Relaxed structures: Fm-3m Pb(110) on Pnma Sb2Se3(100)

8 cells of Pb(110) on 3 of Sb2Se3(100), with [1-12] along [010]; the film is strained by +1.5% and −1.5% in the plane and +0.3% along its normal. The learned potential PET-MAD placed the film on the substrate, for up to three pairs of terminations. DFT then relaxed up to 6 Å on each side of the interface, with the rest of the substrate held and the rest of the film rigid, and the same atoms of each slab alone.

The interface (Pb56Sb48Se72), relaxed in r2SCAN+rVV10:
176
Lattice="-11.9745 0 0 -3.9915 -11.6356 0 0 0 50.4" pbc="T T F"
Se -14.972 -9.415 7.482
Se -10.981 -9.415 7.482
Se -6.989 -9.415 7.482
Se -12.978 -6.355 8.3
Se -8.986 -6.355 8.3
Se -4.995 -6.355 8.3
Sb -12.98 -11.11 8.355
Sb -8.989 -11.11 8.355
Sb -4.997 -11.11 8.355
Sb -10.982 -7.593 9.544
Sb -6.991 -7.593 9.544
Sb -2.999 -7.593 9.544
Se -10.977 -1.552 9.479
Se -6.986 -1.552 9.479
Se -2.994 -1.552 9.479
Sb -12.978 -3.757 10.461
Sb -8.986 -3.757 10.461
Sb -4.995 -3.757 10.461
Se -12.974 -10.143 10.733
Se -8.983 -10.143 10.733
Se -4.991 -10.143 10.733
Se -10.981 -5.22 11.564
Se -6.989 -5.22 11.564
Se -2.998 -5.22 11.564
Sb -10.982 -0.424 11.807
Sb -6.99 -0.424 11.807
Sb -2.999 -0.424 11.807
Se -8.981 -2.251 12.632
Se -4.989 -2.251 12.632
Se -0.998 -2.251 12.632
Se -10.977 -8.068 13.587
Se -6.985 -8.068 13.587
Se -2.994 -8.068 13.587
Sb -12.972 -6.258 14.366
Sb -8.981 -6.258 14.366
Sb -4.989 -6.258 14.366
Se -12.972 -11.002 14.578
Se -8.981 -11.002 14.578
Se -4.989 -11.002 14.578
Se -10.977 -4.331 15.467
Se -6.985 -4.331 15.467
Se -2.994 -4.331 15.467
Sb -14.968 -9.64 15.748
Sb -10.977 -9.64 15.748
Sb -6.985 -9.64 15.748
Sb -8.981 -1.996 16.467
Sb -4.989 -1.996 16.467
Sb -0.998 -1.996 16.467
Se -12.972 -7.304 16.748
Se -8.981 -7.304 16.748
Se -4.989 -7.304 16.748
Se -10.977 -0.633 17.637
Se -6.985 -0.633 17.637
Se -2.994 -0.633 17.637
Sb -10.977 -5.378 17.849
Sb -6.985 -5.378 17.849
Sb -2.994 -5.378 17.849
Se -12.972 -3.567 18.629
Se -8.981 -3.567 18.629
Se -4.989 -3.567 18.629
Se -14.968 -9.385 19.583
Se -10.977 -9.385 19.583
Se -6.985 -9.385 19.583
Sb -12.972 -11.196 20.362
Sb -8.981 -11.196 20.362
Sb -4.989 -11.196 20.362
Se -12.972 -6.451 20.574
Se -8.981 -6.451 20.574
Se -4.989 -6.451 20.574
Se -10.977 -1.487 21.464
Se -6.985 -1.487 21.464
Se -2.994 -1.487 21.464
Sb -10.977 -7.814 21.744
Sb -6.985 -7.814 21.744
Sb -2.994 -7.814 21.744
Sb -12.972 -3.822 22.464
Sb -8.981 -3.822 22.464
Sb -4.989 -3.822 22.464
Se -12.972 -10.149 22.744
Se -8.981 -10.149 22.744
Se -4.989 -10.149 22.744
Se -10.977 -5.184 23.634
Se -6.985 -5.184 23.634
Se -2.994 -5.184 23.634
Sb -10.977 -0.44 23.846
Sb -6.985 -0.44 23.846
Sb -2.994 -0.44 23.846
Se -8.981 -2.251 24.625
Se -4.989 -2.251 24.625
Se -0.998 -2.251 24.625
Se -10.985 -8.066 25.58
Se -2.983 -8.054 25.562
Se -6.982 -8.043 25.575
Sb -8.994 -6.192 26.344
Sb -4.986 -6.163 26.32
Sb -12.97 -6.207 26.352
Se -12.969 -10.999 26.596
Se -8.968 -11.001 26.625
Se -4.995 -10.997 26.626
Se -6.979 -4.332 27.346
Se -2.988 -4.289 27.371
Se -10.985 -4.334 27.459
Sb -14.966 -9.569 27.715
Sb -10.977 -9.595 27.738
Sb -6.99 -9.554 27.734
Sb -8.987 -1.859 28.388
Sb -4.978 -1.845 28.51
Sb -1.016 -1.816 28.522
Se -8.988 -7.327 28.726
Se -4.977 -7.307 28.728
Se -12.963 -7.312 28.755
Sb -6.982 -5.491 29.728
Se -10.953 -0.564 29.735
Se -7.006 -0.596 29.727
Sb -2.977 -5.384 29.77
Se -3.011 -0.57 29.847
Sb -10.989 -5.373 29.872
Se -8.946 -3.6 30.511
Se -5.03 -3.671 30.557
Se -12.954 -3.568 30.623
Pb -6.206 -8.027 32.492
Pb -10.2 -10.883 32.593
Pb -4.397 -10.822 32.599
Pb -12.288 -7.963 32.551
Pb -10.4 -1.856 32.707
Pb -4.134 -1.766 32.763
Pb -8.127 -5.369 33.025
Pb -2.191 -5.334 33
Pb -13.224 -10.762 34.138
Pb -9.423 -8.052 34.195
Pb -3.402 -8.082 34.236
Pb -11.193 -4.909 34.245
Pb -7.256 -2.031 34.212
Pb -7.22 -10.64 34.337
Pb -5.173 -4.83 34.258
Pb -1.295 -2.035 34.337
Pb -6.393 -7.661 35.845
Pb -12.309 -7.764 35.918
Pb -10.337 -10.834 36.019
Pb -4.26 -10.812 36.023
Pb -10.252 -1.986 36.111
Pb -4.325 -2.038 36.114
Pb -2.309 -4.88 36.174
Pb -8.324 -4.838 36.179
Pb -13.3 -10.715 37.791
Pb -7.313 -10.715 37.791
Pb -9.309 -7.806 37.791
Pb -3.321 -7.806 37.791
Pb -11.304 -4.898 37.791
Pb -5.317 -4.898 37.791
Pb -7.313 -1.989 37.791
Pb -1.326 -1.989 37.791
Pb -10.305 -10.718 39.529
Pb -4.318 -10.718 39.529
Pb -12.301 -7.809 39.529
Pb -6.314 -7.809 39.529
Pb -8.31 -4.9 39.529
Pb -2.323 -4.9 39.529
Pb -10.305 -1.991 39.529
Pb -4.318 -1.991 39.529
Pb -13.302 -10.721 41.362
Pb -7.315 -10.721 41.362
Pb -9.311 -7.812 41.362
Pb -3.324 -7.812 41.362
Pb -11.306 -4.904 41.362
Pb -5.319 -4.904 41.362
Pb -7.315 -1.995 41.362
Pb -1.328 -1.995 41.362
Pb -10.303 -10.727 42.841
Pb -4.316 -10.727 42.841
Pb -12.299 -7.818 42.841
Pb -6.312 -7.818 42.841
Pb -8.308 -4.909 42.841
Pb -2.32 -4.909 42.841
Pb -10.303 -2.001 42.841
Pb -4.316 -2.001 42.841

The strained slab of Fm-3m Pb(110) alone (Pb56), relaxed in r2SCAN+rVV10:
56
Lattice="-11.9745 0 0 -3.9915 -11.6356 0 0 0 24" pbc="T T F"
Pb -10.305 -10.725 6.999
Pb -4.318 -10.725 6.999
Pb -12.301 -7.816 6.999
Pb -6.313 -7.816 6.999
Pb -8.309 -4.908 6.999
Pb -2.322 -4.908 6.999
Pb -10.305 -1.999 6.999
Pb -4.318 -1.999 6.999
Pb -13.3 -10.723 8.438
Pb -7.313 -10.723 8.438
Pb -9.308 -7.814 8.438
Pb -3.321 -7.814 8.438
Pb -11.304 -4.905 8.438
Pb -5.317 -4.905 8.438
Pb -7.313 -1.996 8.438
Pb -1.325 -1.996 8.438
Pb -10.306 -10.723 10.266
Pb -4.318 -10.723 10.266
Pb -12.301 -7.814 10.266
Pb -6.314 -7.814 10.266
Pb -8.31 -4.905 10.266
Pb -2.323 -4.905 10.266
Pb -10.306 -1.996 10.266
Pb -4.319 -1.996 10.266
Pb -13.301 -10.719 12.018
Pb -7.314 -10.719 12.018
Pb -9.31 -7.81 12.018
Pb -3.322 -7.81 12.018
Pb -11.305 -4.901 12.018
Pb -5.318 -4.901 12.018
Pb -7.314 -1.992 12.018
Pb -1.327 -1.992 12.018
Pb -10.307 -10.722 13.756
Pb -4.319 -10.722 13.756
Pb -12.302 -7.813 13.756
Pb -6.315 -7.813 13.756
Pb -8.311 -4.904 13.756
Pb -2.324 -4.904 13.756
Pb -10.306 -1.995 13.756
Pb -4.319 -1.995 13.756
Pb -13.303 -10.725 15.589
Pb -7.316 -10.725 15.589
Pb -9.312 -7.816 15.589
Pb -3.325 -7.816 15.589
Pb -11.307 -4.907 15.589
Pb -5.32 -4.907 15.589
Pb -7.316 -1.998 15.589
Pb -1.329 -1.998 15.589
Pb -10.304 -10.731 17.068
Pb -4.317 -10.731 17.068
Pb -12.3 -7.822 17.068
Pb -6.313 -7.822 17.068
Pb -8.309 -4.913 17.068
Pb -2.321 -4.913 17.068
Pb -10.304 -2.004 17.068
Pb -4.317 -2.004 17.068
